Relaxed surfaces of Zn4InAsSe4 (R3m)

Miller indices refer to the conventional cell with roughly a = 4.1 Å, c = 49.6 Å. A slab's termination, or an adsorbate's site, needn't be the most stable one. Unless it was free, the lattice is the bulk crystal's, which may come from another functional.

A (11-20) slab (6 As, 6 In, 24 Se and 24 Zn atoms), relaxed in r2SCAN+rVV10:
60
Lattice="7.0426 0 0 2.3475 16.5325 0 0 0 24.5052" pbc="T T F"
As 7.205 2.484 6.549
Se 4.685 6.031 7.085
Se 2.351 9.278 7.127
Se 7.041 12.496 7.12
Se 4.686 15.715 7.108
In 5.005 3.424 7.423
Zn 0.23 0.279 7.592
Zn 2.604 7.01 7.755
Zn 7.309 10.242 7.788
Zn 4.961 13.467 7.783
In 1.058 3.281 8.879
Zn 5.775 6.756 9.139
Zn 8.154 13.28 9.136
Zn 5.8 16.471 9.138
As 3.449 2.382 9.152
Zn 3.441 10.017 9.172
Se 8.168 15.719 9.222
Se 1.07 5.953 9.271
Se 5.773 9.193 9.305
Se 3.438 12.447 9.328
As 7.008 2.421 11.086
Se 4.599 5.986 11.207
Se 2.263 9.211 11.22
Se 6.988 12.468 11.202
Se 4.659 15.711 11.235
In 4.604 3.303 11.288
Zn 2.254 6.772 11.303
Zn 6.97 10.028 11.308
Zn 4.65 13.275 11.325
Zn 9.346 16.514 11.26
In 1.083 3.303 13.217
Zn 5.775 6.772 13.202
Zn 3.449 10.028 13.197
Zn 8.172 13.275 13.18
Zn 5.825 16.514 13.245
Se 1.078 5.986 13.298
Se 5.785 9.211 13.285
Se 3.467 12.468 13.304
Se 8.18 15.711 13.27
As 3.487 2.421 13.419
Se 4.592 5.953 15.234
Se 2.252 9.193 15.2
Se 6.959 12.447 15.178
Zn 6.962 10.017 15.333
Se 4.647 15.719 15.283
As 6.97 2.382 15.353
Zn 2.253 6.756 15.366
Zn 4.633 13.28 15.369
Zn 9.322 16.471 15.367
In 4.579 3.281 15.626
Zn 6.125 7.01 16.75
Zn 3.788 10.242 16.717
Zn 8.483 13.467 16.722
Zn 3.751 0.279 16.913
In 1.483 3.424 17.082
Se 1.164 6.031 17.42
Se 5.872 9.278 17.378
Se 3.52 12.496 17.385
Se 8.207 15.715 17.397
As 3.683 2.484 17.956

A (0 1 -1 20) slab (6 As, 6 In, 24 Se and 24 Zn atoms), relaxed in r2SCAN+rVV10 with the first 20 atoms held:
60
Lattice="4.0661 0 0 0 28.7127 0 0 0 24.748" pbc="T T F"
As 0 24.348 11.225
Zn 2.033 14.366 11.321
Se 0 18.644 11.28
Zn 2.033 20.066 11.26
In 2.033 25.86 11.333
Se 0 7.261 11.424
Zn 2.033 8.675 11.394
Se 0 12.953 11.352
Se 0 1.568 11.495
Zn 2.033 2.983 11.465
Zn 0 11.487 13.348
Se 2.033 15.765 13.307
Zn 0 17.187 13.288
As 2.033 21.469 13.253
Zn 0 5.796 13.421
Se 2.033 10.074 13.38
In 0 22.981 13.361
Zn 0 0.104 13.493
Se 2.033 4.382 13.452
Se 2.033 27.402 13.523
As 0 1.55 6.811
Se 0 24.271 7.129
Se 0 12.803 7.246
Se 0 18.514 7.187
Se 0 7.134 7.272
In 2.033 2.822 7.627
Zn 2.033 25.4 7.717
Zn 2.033 19.619 7.793
Zn 2.033 8.273 7.898
Zn 2.033 13.923 7.858
In 0 0.172 9.103
Zn 0 22.935 9.176
As 2.033 27.332 9.176
Zn 0 11.563 9.333
Se 2.033 15.804 9.332
Zn 0 17.227 9.255
Se 2.033 21.52 9.255
Zn 0 5.97 9.382
Se 2.033 10.109 9.409
Se 2.033 4.537 9.559
Se 0 12.958 15.241
Se 0 1.597 15.43
Se 0 7.288 15.359
As 0 18.443 15.392
In 2.033 19.991 15.409
Zn 2.033 3.017 15.526
Zn 2.033 8.73 15.458
Zn 2.033 14.412 15.467
Se 0 24.61 15.518
Zn 2.033 26.009 15.606
Zn 0 11.175 16.819
Zn 0 5.458 16.894
Zn 0 22.681 16.974
Zn 0 28.467 16.965
In 0 16.539 17.152
Se 2.033 4.353 17.539
Se 2.033 10.055 17.469
Se 2.033 21.6 17.583
Se 2.033 27.38 17.606
As 2.033 15.158 17.796

A (11-23) slab (6 As, 6 In, 24 Se and 24 Zn atoms), relaxed in r2SCAN+rVV10 with the first 22 atoms held:
60
Lattice="7.0426 0 0 -1.1738 16.6571 0 0 0 26.33" pbc="T T F"
As 3.521 1.658 11.089
In 1.174 2.609 11.206
Se 1.174 5.268 11.533
Zn 5.869 6.051 11.629
Se 5.869 8.463 11.926
Zn 3.521 9.246 12.022
Se 3.521 11.657 12.318
Zn 1.174 12.44 12.415
Se 1.174 14.851 12.711
Zn 5.869 15.648 12.809
As 0 1.41 13.106
In 4.695 2.361 13.223
Se 4.695 5.019 13.55
Zn 2.348 5.803 13.647
Se 2.348 8.215 13.943
Zn 0 8.998 14.04
Se 0 11.409 14.336
Zn 4.695 12.192 14.432
Se 4.695 14.603 14.729
Zn 2.348 15.4 14.827
As 3.521 1.161 15.124
In 1.174 2.113 15.241
Se 1.306 5.783 7.442
In 2.021 3.245 7.781
Se 5.966 8.974 7.829
Zn 6.249 6.655 8.196
Se 3.619 12.187 8.221
Zn 3.88 9.861 8.583
Se 1.29 15.382 8.586
As 0.009 1.919 8.819
In 4.588 2.776 8.99
Zn 1.532 13.048 8.974
Zn -0.817 16.214 9.282
Se 4.704 5.434 9.566
Zn 2.364 6.277 9.584
Se 2.325 8.672 9.961
Zn -0.026 9.468 9.979
Se -0.03 11.876 10.348
Zn 4.663 12.68 10.378
Se 4.665 15.104 10.717
Zn 2.284 15.895 10.782
Se 1.129 4.778 15.505
Zn 5.803 5.479 15.753
Se 5.793 7.944 15.879
Zn 3.472 8.771 16.115
Se 3.434 11.199 16.282
Zn 1.093 11.967 16.506
Se 0.993 14.365 16.578
Zn 5.758 15.354 16.885
Zn 2.644 5.64 17.196
As 0.235 1.04 17.436
In 4.463 1.869 17.525
Zn 0.221 8.894 17.53
Se 4.704 4.561 17.685
Zn 4.879 12.221 17.932
Se 2.315 7.836 18.034
Zn 2.279 15.487 18.3
Se -0.093 11.071 18.427
Se 4.445 14.408 18.751
As 2.349 0.923 18.987
